Relaxed structures from a DFT study of SiHCH3 adsorbed on Si-terminated Mo3Si(110)

They can include metastable forms and reference structures, such as a clean host or a free molecule. Learned potentials proposed many of the starting structures, and made any amorphous part.

A slab (CH4Mo48Si25), relaxed in rev-vdW-DF2 with the first 32 atoms held:
78
Lattice="11.9807 0 0 -3.9936 11.2955 0 0 0 22.5" pbc="T T F"
Si 5.99 0 6
Si 9.984 1.412 6
Si 1.997 2.824 6
Si 5.99 4.236 6
Si -1.997 5.648 6
Si 1.997 7.06 6
Si 5.99 8.472 6
Si -1.997 9.884 6
Mo 0.499 0.706 6.865
Mo 3.494 0.706 6.865
Mo -0.499 3.53 6.865
Mo 8.486 3.53 6.865
Mo 4.493 6.354 6.865
Mo 7.488 6.354 6.865
Mo 0.499 9.178 6.865
Mo 3.494 9.178 6.865
Mo 7.987 0.706 7.729
Mo 5.99 2.118 7.729
Mo 3.994 3.53 7.729
Mo 1.997 4.942 7.729
Mo 0 6.354 7.729
Mo -1.997 7.766 7.729
Mo 7.987 9.178 7.729
Mo 5.99 10.589 7.729
Mo 1.498 2.118 8.594
Mo 10.483 2.118 8.594
Mo 6.489 4.942 8.594
Mo 9.485 4.942 8.594
Mo 2.496 7.766 8.594
Mo 5.491 7.766 8.594
Mo -1.498 10.589 8.594
Mo 1.498 10.589 8.594
Si 0 0.015 9.44
Si 3.992 1.401 9.437
Si 7.992 2.829 9.432
Si -0.008 4.229 9.43
Si 4.011 5.659 9.442
Si 7.973 7.051 9.439
Si 0.007 8.482 9.426
Si 3.987 9.887 9.43
Mo 6.556 0.786 10.322
Mo 5.461 3.434 10.327
Mo 2.562 3.618 10.315
Mo 1.439 6.267 10.317
Mo -1.438 6.443 10.317
Mo -2.565 9.092 10.318
Mo 6.526 9.274 10.319
Mo 9.413 0.649 10.354
Mo 0.028 2.143 11.14
Mo 9.989 3.544 11.146
Mo 1.994 9.172 11.148
Mo -0.012 10.573 11.141
Mo 2 0.706 11.154
Mo 7.994 4.952 11.165
Mo 5.995 6.359 11.164
Mo 3.994 7.762 11.165
Mo 4.435 2.026 12.092
Mo 0.459 4.882 12.108
Mo 3.547 4.997 12.113
Mo 8.431 7.707 12.114
Mo -0.452 7.832 12.103
Mo 7.558 10.657 12.085
Mo 7.582 2.247 12.216
Mo 4.366 10.468 12.162
Si 5.981 0.057 12.682
Si 10.067 1.403 12.71
Si 2.054 2.89 12.688
Si 5.941 4.174 12.703
Si -1.948 5.718 12.687
Si 1.954 6.993 12.685
Si 6.03 8.544 12.707
Si -2.041 9.817 12.69
H 7.478 2.133 14.034
Si 8.324 0.641 14.136
C 8.423 0.66 16.012
H 5.103 11.155 16.348
H 7.423 0.476 16.433
H 8.791 1.628 16.377

A slab (CH4Mo48Si25), relaxed in rev-vdW-DF2 with the first 32 atoms held:
78
Lattice="11.9807 0 0 -3.9936 11.2955 0 0 0 22.5" pbc="T T F"
Si 5.99 0 6
Si 9.984 1.412 6
Si 1.997 2.824 6
Si 5.99 4.236 6
Si -1.997 5.648 6
Si 1.997 7.06 6
Si 5.99 8.472 6
Si -1.997 9.884 6
Mo 0.499 0.706 6.865
Mo 3.494 0.706 6.865
Mo -0.499 3.53 6.865
Mo 8.486 3.53 6.865
Mo 4.493 6.354 6.865
Mo 7.488 6.354 6.865
Mo 0.499 9.178 6.865
Mo 3.494 9.178 6.865
Mo 7.987 0.706 7.729
Mo 5.99 2.118 7.729
Mo 3.994 3.53 7.729
Mo 1.997 4.942 7.729
Mo 0 6.354 7.729
Mo -1.997 7.766 7.729
Mo 7.987 9.178 7.729
Mo 5.99 10.589 7.729
Mo 1.498 2.118 8.594
Mo 10.483 2.118 8.594
Mo 6.489 4.942 8.594
Mo 9.485 4.942 8.594
Mo 2.496 7.766 8.594
Mo 5.491 7.766 8.594
Mo -1.498 10.589 8.594
Mo 1.498 10.589 8.594
Si 0.008 0.007 9.43
Si 3.988 1.407 9.432
Si 7.988 2.834 9.437
Si 0 4.221 9.44
Si 4 5.645 9.43
Si 7.98 7.05 9.426
Si 0.014 8.481 9.439
Si 3.976 9.873 9.442
Mo 9.418 0.619 10.315
Mo 6.519 0.802 10.327
Mo 5.424 3.45 10.322
Mo 1.461 6.258 10.319
Mo -1.429 6.439 10.318
Mo -2.556 9.089 10.317
Mo 6.548 9.264 10.317
Mo 2.568 3.587 10.354
Mo 1.992 0.692 11.146
Mo -0.028 2.093 11.14
Mo 7.999 4.959 11.141
Mo 5.993 6.359 11.148
Mo 9.98 3.53 11.154
Mo 3.993 7.769 11.165
Mo 1.992 9.172 11.165
Mo -0.007 10.58 11.165
Mo 7.545 2.21 12.092
Mo 0.429 4.875 12.084
Mo 8.439 7.7 12.103
Mo -0.444 7.825 12.114
Mo 4.439 10.535 12.113
Mo 7.528 10.65 12.108
Mo 4.398 1.99 12.216
Mo 3.621 5.063 12.162
Si 6.039 0.063 12.703
Si 9.926 1.346 12.688
Si 1.912 2.832 12.71
Si 5.999 4.179 12.682
Si -1.954 5.715 12.69
Si 1.957 6.987 12.707
Si 6.033 8.539 12.685
Si -2.046 9.814 12.687
H 4.499 2.104 14.034
Si 3.652 3.593 14.136
C 3.547 3.576 16.012
H 2.864 4.37 16.343
H 3.188 2.605 16.378
H 4.543 3.772 16.437

A slab (CH4Mo48Si25), relaxed in rev-vdW-DF2 with the first 32 atoms held:
78
Lattice="11.9807 0 0 -3.9936 11.2955 0 0 0 22.5" pbc="T T F"
Si 5.99 0 6
Si 9.984 1.412 6
Si 1.997 2.824 6
Si 5.99 4.236 6
Si -1.997 5.648 6
Si 1.997 7.06 6
Si 5.99 8.472 6
Si -1.997 9.884 6
Mo 0.499 0.706 6.865
Mo 3.494 0.706 6.865
Mo -0.499 3.53 6.865
Mo 8.486 3.53 6.865
Mo 4.493 6.354 6.865
Mo 7.488 6.354 6.865
Mo 0.499 9.178 6.865
Mo 3.494 9.178 6.865
Mo 7.987 0.706 7.729
Mo 5.99 2.118 7.729
Mo 3.994 3.53 7.729
Mo 1.997 4.942 7.729
Mo 0 6.354 7.729
Mo -1.997 7.766 7.729
Mo 7.987 9.178 7.729
Mo 5.99 10.589 7.729
Mo 1.498 2.118 8.594
Mo 10.483 2.118 8.594
Mo 6.489 4.942 8.594
Mo 9.485 4.942 8.594
Mo 2.496 7.766 8.594
Mo 5.491 7.766 8.594
Mo -1.498 10.589 8.594
Mo 1.498 10.589 8.594
Si 0.013 0.017 9.438
Si 7.994 2.831 9.437
Si 0 4.218 9.438
Si 4.001 5.662 9.434
Si 7.983 7.054 9.427
Si 0.009 8.476 9.426
Si 3.978 9.88 9.437
Si 3.98 1.396 9.457
Mo 9.421 0.621 10.316
Mo 6.496 0.81 10.34
Mo 5.441 3.467 10.279
Mo 2.587 3.584 10.326
Mo 1.439 6.267 10.315
Mo -1.43 6.426 10.313
Mo -2.555 9.097 10.341
Mo 6.536 9.27 10.313
Mo 0.007 10.541 11.137
Mo 1.984 0.706 11.185
Mo -0.006 2.119 11.162
Mo 9.985 3.533 11.161
Mo 7.995 4.95 11.154
Mo 6 6.366 11.152
Mo 4.001 7.767 11.161
Mo 2.006 9.157 11.151
Mo 7.545 2.219 12.075
Mo 0.45 4.886 12.112
Mo 3.562 5.036 12.071
Mo 8.412 7.66 12.082
Mo -0.454 7.795 12.098
Mo 4.45 10.528 12.113
Mo 7.504 10.65 12.101
Mo 4.419 2.038 12.271
Si 6.069 0.048 12.709
Si 9.933 1.352 12.689
Si 2.021 2.944 12.702
Si 5.944 4.179 12.662
Si -1.952 5.707 12.694
Si 1.954 6.994 12.69
Si 6.032 8.54 12.694
Si -2.083 9.767 12.721
Si 3.433 0.237 13.516
H 4.491 2.192 13.987
C -0.687 11.212 15.37
H -0.593 10.143 15.603
H 2.325 0.265 15.725
H 4.094 0.486 15.882
